Relaxed structures: P4/nmm InBi(001) on Pnma Ni2Si(001)

3 cells of InBi(001) on 4 of Ni2Si(001), with [100] along [100]; the film is strained by +1.3% and +0.9% in the plane and −2.6% along its normal. The learned potential PET-MAD placed the film on the substrate, for up to three pairs of terminations. DFT then relaxed up to 6 Å on each side of the interface, with the rest of the substrate held and the rest of the film rigid, and the same atoms of each slab alone.

The interface (18 Bi, 18 In, 64 Ni and 32 Si atoms), relaxed in r2SCAN+rVV10:
132
Lattice="0 4.9128 0 -14.7919 0 0 0 0 43.2" pbc="T T F"
Ni -13.869 4.707 7.456
Ni -10.171 4.707 7.456
Ni -6.473 4.707 7.456
Ni -2.775 4.707 7.456
Si -12.019 0.964 7.94
Si -8.322 0.964 7.94
Si -4.623 0.964 7.94
Si -0.926 0.964 7.94
Ni -12.021 3.278 8.319
Ni -8.323 3.278 8.319
Ni -4.625 3.278 8.319
Ni -0.927 3.278 8.319
Ni -13.869 1.688 9.113
Ni -10.171 1.688 9.113
Ni -6.473 1.688 9.113
Ni -2.775 1.688 9.113
Si -13.868 3.917 9.539
Si -10.17 3.917 9.539
Si -6.472 3.917 9.539
Si -2.774 3.917 9.539
Ni -12.021 0.258 10.228
Ni -8.323 0.258 10.228
Ni -4.625 0.258 10.228
Ni -0.927 0.258 10.228
Ni -12.019 2.707 10.78
Ni -8.322 2.707 10.78
Ni -4.624 2.707 10.78
Ni -0.926 2.707 10.78
Si -13.868 1.476 11.418
Si -10.17 1.476 11.418
Si -6.472 1.476 11.418
Si -2.774 1.476 11.418
Ni -13.869 4.104 11.812
Ni -10.171 4.104 11.812
Ni -6.473 4.104 11.812
Ni -2.775 4.104 11.812
Ni -12.018 0.84 12.645
Ni -8.32 0.84 12.645
Ni -4.622 0.84 12.645
Ni -0.924 0.84 12.645
Si -12.018 3.483 13.025
Si -8.32 3.483 13.025
Si -4.622 3.483 13.025
Si -0.924 3.483 13.025
Ni -13.867 2.246 13.672
Ni -10.169 2.246 13.672
Ni -6.471 2.246 13.672
Ni -2.773 2.246 13.672
Ni -13.867 4.702 14.279
Ni -10.169 4.702 14.279
Ni -6.471 4.702 14.279
Ni -2.773 4.702 14.279
Si -12.018 1.026 14.926
Si -8.32 1.026 14.926
Si -4.622 1.026 14.926
Si -0.924 1.026 14.926
Ni -12.021 3.3 15.299
Ni -8.321 3.299 15.292
Ni -4.618 3.3 15.298
Ni -0.922 3.302 15.307
Ni -10.175 1.627 16.134
Ni -6.465 1.627 16.134
Ni -2.771 1.616 16.149
Ni -13.866 1.614 16.153
Si -13.868 3.893 16.536
Si -10.167 3.88 16.525
Si -6.472 3.881 16.52
Si -2.766 3.893 16.533
Ni -8.319 0.221 17.137
Ni -12.007 0.208 17.174
Ni -4.628 0.206 17.169
Ni -0.92 0.208 17.197
Ni -12.027 2.662 17.748
Ni -8.317 2.68 17.747
Ni -4.6 2.663 17.745
Ni -0.918 2.644 17.765
Si -13.867 1.422 18.449
Si -10.182 1.433 18.402
Si -6.45 1.44 18.402
Si -2.761 1.416 18.438
Ni -13.834 4.085 18.838
Ni -10.155 4.11 18.811
Ni -6.473 4.11 18.801
Ni -2.79 4.087 18.832
Ni -8.31 0.817 19.563
Ni -12.018 0.836 19.683
Ni -4.617 0.833 19.669
Ni -0.915 0.815 19.785
Si -0.917 3.406 19.935
Si -11.906 3.351 19.983
Si -4.724 3.355 19.977
Si -8.308 3.526 20.007
Ni -10.037 2.249 20.567
Ni -6.58 2.251 20.578
Ni -2.787 2.333 20.628
Ni -13.85 2.34 20.662
Bi -3.079 4.868 21.729
Bi -13.569 4.863 21.753
Bi -8.293 0.882 22.208
In -0.947 2.169 22.613
In -11.187 2.089 22.805
In -5.409 2.179 22.833
In -8.255 3.155 24.388
In -13.44 2.921 24.555
In -3.103 3.082 24.594
Bi -10.878 4.642 24.8
Bi -5.662 4.74 24.848
Bi -0.783 0.08 24.957
Bi -13.005 1.412 27.131
Bi -8.075 1.412 27.131
Bi -3.144 1.412 27.131
In -10.54 1.413 28.997
In -5.61 1.413 28.997
In -0.679 1.413 28.997
In -13.006 3.868 29.011
In -8.076 3.868 29.011
In -3.145 3.868 29.011
Bi -10.54 3.87 30.879
Bi -5.61 3.87 30.879
Bi -0.679 3.87 30.879
Bi -12.999 1.412 32.134
Bi -8.068 1.412 32.134
Bi -3.138 1.412 32.134
In -10.532 1.418 33.991
In -5.601 1.418 33.991
In -0.67 1.418 33.991
In -12.993 3.869 34.002
In -8.063 3.869 34.002
In -3.132 3.869 34.002
Bi -10.529 3.877 35.755
Bi -5.599 3.877 35.755
Bi -0.668 3.877 35.755

The strained slab of P4/nmm InBi(001) alone (18 Bi and 18 In atoms), relaxed in r2SCAN+rVV10:
36
Lattice="0 4.9128 0 -14.7919 0 0 0 0 26.88" pbc="T T F"
Bi -12.59 1.045 6.603
Bi -7.659 1.045 6.603
Bi -2.728 1.045 6.603
In -10.125 1.042 8.405
In -5.194 1.042 8.404
In -0.263 1.042 8.404
In -12.592 3.501 8.431
In -7.662 3.501 8.431
In -2.731 3.501 8.431
Bi -10.13 3.496 10.326
Bi -5.199 3.496 10.326
Bi -0.269 3.496 10.326
Bi -12.603 1.035 11.565
Bi -7.672 1.035 11.565
Bi -2.741 1.035 11.565
In -10.138 1.035 13.432
In -5.207 1.035 13.432
In -0.277 1.035 13.432
In -12.604 3.491 13.445
In -7.673 3.491 13.445
In -2.743 3.491 13.445
Bi -10.138 3.492 15.313
Bi -5.207 3.492 15.313
Bi -0.277 3.492 15.313
Bi -12.596 1.035 16.569
Bi -7.666 1.035 16.569
Bi -2.735 1.035 16.569
In -10.129 1.04 18.425
In -5.199 1.04 18.425
In -0.268 1.04 18.425
In -12.591 3.491 18.437
In -7.66 3.491 18.437
In -2.729 3.491 18.437
Bi -10.127 3.5 20.189
Bi -5.196 3.5 20.189
Bi -0.266 3.5 20.189

The interface (18 Bi, 18 In, 64 Ni and 32 Si atoms), relaxed in r2SCAN+rVV10:
132
Lattice="0 4.9128 0 -14.7919 0 0 0 0 43.2" pbc="T T F"
Ni -13.867 1.605 7.507
Ni -10.169 1.605 7.507
Ni -6.471 1.605 7.507
Ni -2.773 1.605 7.507
Si -13.867 3.96 7.716
Si -10.169 3.96 7.716
Si -6.471 3.96 7.716
Si -2.773 3.96 7.716
Ni -12.019 0.251 8.446
Ni -8.322 0.251 8.446
Ni -4.624 0.251 8.446
Ni -0.926 0.251 8.446
Ni -12.019 2.745 8.81
Ni -8.321 2.745 8.81
Ni -4.623 2.745 8.81
Ni -0.925 2.745 8.81
Si -13.866 1.534 9.675
Si -10.168 1.534 9.675
Si -6.47 1.534 9.675
Si -2.772 1.534 9.675
Ni -13.868 4.099 10.016
Ni -10.17 4.099 10.016
Ni -6.472 4.099 10.016
Ni -2.774 4.099 10.016
Ni -12.017 0.856 10.848
Ni -8.319 0.856 10.848
Ni -4.621 0.856 10.848
Ni -0.923 0.856 10.848
Si -12.017 3.449 11.178
Si -8.319 3.449 11.178
Si -4.621 3.449 11.178
Si -0.923 3.449 11.178
Ni -13.867 2.253 11.901
Ni -10.169 2.253 11.901
Ni -6.471 2.253 11.901
Ni -2.773 2.253 11.901
Ni -13.867 4.702 12.463
Ni -10.169 4.702 12.463
Ni -6.471 4.702 12.463
Ni -2.773 4.702 12.463
Si -12.018 1.026 13.109
Si -8.32 1.026 13.109
Si -4.622 1.026 13.109
Si -0.924 1.026 13.109
Ni -12.018 3.296 13.489
Ni -8.32 3.296 13.489
Ni -4.622 3.296 13.489
Ni -0.924 3.296 13.489
Ni -13.867 1.616 14.326
Ni -10.169 1.616 14.326
Ni -6.471 1.616 14.326
Ni -2.773 1.616 14.326
Si -13.867 3.886 14.706
Si -10.169 3.886 14.706
Si -6.471 3.886 14.706
Si -2.773 3.886 14.706
Ni -12.019 0.21 15.344
Ni -8.321 0.207 15.333
Ni -4.621 0.209 15.341
Ni -0.925 0.211 15.339
Ni -12.022 2.663 15.953
Ni -8.316 2.66 15.955
Ni -4.615 2.663 15.969
Ni -0.922 2.664 15.972
Si -13.866 1.433 16.616
Si -10.171 1.434 16.609
Si -6.462 1.43 16.615
Si -2.768 1.428 16.622
Ni -13.875 4.069 16.996
Ni -10.166 4.063 16.983
Ni -6.455 4.058 16.986
Ni -2.77 4.058 16.989
Ni -12.014 0.825 17.816
Ni -8.316 0.81 17.785
Ni -4.617 0.824 17.814
Ni -0.917 0.829 17.82
Si -12.02 3.441 18.181
Si -8.311 3.446 18.192
Si -4.612 3.442 18.247
Si -0.925 3.449 18.241
Ni -13.857 2.174 18.91
Ni -10.155 2.173 18.895
Ni -6.474 2.18 18.9
Ni -2.769 2.18 18.921
Ni -13.868 4.663 19.444
Ni -10.179 4.665 19.426
Ni -6.452 4.666 19.415
Ni -2.775 4.665 19.398
Si -0.92 0.935 20.128
Si -12.021 0.967 20.123
Si -8.322 0.951 20.067
Si -4.613 0.98 20.116
Ni -8.344 3.143 20.425
Ni -11.997 3.16 20.402
Ni -4.64 3.194 20.527
Ni -0.888 3.167 20.487
In -13.764 4.049 21.991
Bi -6.615 4.205 22.026
In -2.721 4.303 21.967
Bi -10.201 3.939 22.058
Bi -1.09 1.873 22.949
In -4.431 1.929 22.952
In -8.381 1.714 23.862
In -11.397 1.787 24.142
Bi -13.044 4.298 24.802
Bi -4.6 4.401 24.938
In -1.374 4.315 25.313
Bi -7.659 4.164 25.562
Bi -10.238 1.932 27.177
Bi -5.307 1.932 27.177
Bi -0.377 1.932 27.177
In -12.704 1.933 29.043
In -7.773 1.933 29.043
In -2.842 1.933 29.043
In -10.239 4.388 29.057
In -5.308 4.388 29.057
In -0.378 4.388 29.057
Bi -12.704 4.389 30.925
Bi -7.773 4.389 30.925
Bi -2.843 4.389 30.925
Bi -10.232 1.932 32.18
Bi -5.301 1.932 32.18
Bi -0.37 1.932 32.18
In -12.695 1.938 34.037
In -7.765 1.938 34.037
In -2.834 1.938 34.037
In -10.226 4.389 34.048
In -5.295 4.389 34.048
In -0.365 4.389 34.048
Bi -12.693 4.397 35.801
Bi -7.762 4.397 35.801
Bi -2.832 4.397 35.801

The interface (18 Bi, 18 In, 64 Ni and 32 Si atoms), relaxed in r2SCAN+rVV10:
132
Lattice="0 4.9128 0 -14.7919 0 0 0 0 43.2" pbc="T T F"
Ni -12.018 0.114 7.341
Ni -8.32 0.114 7.341
Ni -4.622 0.114 7.341
Ni -0.924 0.114 7.341
Ni -12.019 2.608 7.8
Ni -8.321 2.608 7.8
Ni -4.623 2.608 7.8
Ni -0.925 2.608 7.8
Si -13.868 1.34 8.115
Si -10.17 1.34 8.115
Si -6.472 1.34 8.115
Si -2.774 1.34 8.115
Ni -13.867 4.005 8.66
Ni -10.169 4.005 8.66
Ni -6.471 4.005 8.66
Ni -2.774 4.005 8.66
Ni -12.019 0.775 9.594
Ni -8.321 0.775 9.594
Ni -4.623 0.775 9.594
Ni -0.925 0.775 9.594
Si -12.017 3.423 9.906
Si -8.319 3.423 9.906
Si -4.622 3.423 9.906
Si -0.923 3.423 9.906
Ni -13.867 2.183 10.557
Ni -10.169 2.183 10.557
Ni -6.471 2.183 10.557
Ni -2.773 2.183 10.557
Ni -13.869 4.636 11.146
Ni -10.171 4.636 11.146
Ni -6.473 4.636 11.146
Ni -2.775 4.636 11.146
Si -12.018 0.968 11.823
Si -8.32 0.968 11.823
Si -4.622 0.968 11.823
Si -0.924 0.968 11.823
Ni -12.019 3.257 12.187
Ni -8.321 3.257 12.187
Ni -4.623 3.257 12.187
Ni -0.925 3.257 12.187
Ni -13.867 1.616 13.017
Ni -10.169 1.616 13.017
Ni -6.471 1.616 13.017
Ni -2.773 1.616 13.017
Si -13.867 3.886 13.397
Si -10.169 3.886 13.397
Si -6.471 3.886 13.397
Si -2.773 3.886 13.397
Ni -12.018 0.21 14.044
Ni -8.32 0.21 14.044
Ni -4.622 0.21 14.044
Ni -0.924 0.21 14.044
Ni -12.018 2.667 14.652
Ni -8.32 2.667 14.652
Ni -4.622 2.667 14.652
Ni -0.924 2.667 14.652
Si -13.864 1.433 15.306
Si -10.173 1.433 15.306
Si -6.481 1.433 15.298
Si -2.764 1.433 15.298
Ni -13.866 4.078 15.683
Ni -10.172 4.078 15.683
Ni -6.478 4.078 15.666
Ni -2.768 4.078 15.667
Ni -12.019 0.843 16.536
Ni -8.325 0.846 16.53
Ni -4.623 0.839 16.488
Ni -0.922 0.846 16.531
Si -12.019 3.484 16.92
Si -8.323 3.481 16.906
Si -4.623 3.477 16.878
Si -0.924 3.48 16.905
Ni -6.471 2.234 17.534
Ni -2.776 2.234 17.535
Ni -13.864 2.243 17.55
Ni -10.175 2.243 17.551
Ni -13.876 4.7 18.15
Ni -6.472 4.687 18.112
Ni -2.776 4.685 18.115
Ni -10.165 4.7 18.15
Si -8.303 0.944 18.848
Si -0.946 0.942 18.849
Si -4.625 0.966 18.756
Si -12.02 0.952 18.865
Ni -12.021 3.24 19.23
Ni -8.284 3.218 19.198
Ni -4.624 3.232 19.15
Ni -0.966 3.215 19.196
Ni -13.896 1.609 20.001
Ni -10.145 1.609 20.002
Ni -6.423 1.559 20.011
Ni -2.828 1.555 20.014
Si -13.896 3.924 20.278
Si -10.147 3.925 20.278
Si -6.453 3.975 20.288
Si -2.795 3.971 20.293
Bi -4.644 1.11 22.058
Bi -14.486 0.776 22.429
Bi -9.57 0.773 22.433
In -4.67 3.492 23.959
In -6.998 0.766 24.139
In -2.279 0.772 24.11
In -12.035 0.737 24.205
In -14.497 3.297 24.32
In -9.611 3.295 24.323
Bi -7.077 3.179 26.002
Bi -2.266 3.189 25.978
Bi -12.057 3.14 26.111
Bi -14.52 0.719 27.374
Bi -9.589 0.719 27.374
Bi -4.659 0.719 27.374
In -12.055 0.72 29.241
In -7.124 0.72 29.241
In -2.194 0.72 29.241
In -14.521 3.175 29.255
In -9.59 3.175 29.255
In -4.66 3.175 29.255
Bi -12.055 3.176 31.122
Bi -7.124 3.176 31.122
Bi -2.194 3.176 31.122
Bi -14.513 0.719 32.378
Bi -9.583 0.719 32.378
Bi -4.652 0.719 32.378
In -12.046 0.725 34.234
In -7.116 0.725 34.234
In -2.185 0.725 34.234
In -14.508 3.176 34.246
In -9.577 3.176 34.246
In -4.647 3.176 34.246
Bi -12.044 3.184 35.998
Bi -7.113 3.184 35.998
Bi -2.183 3.184 35.998
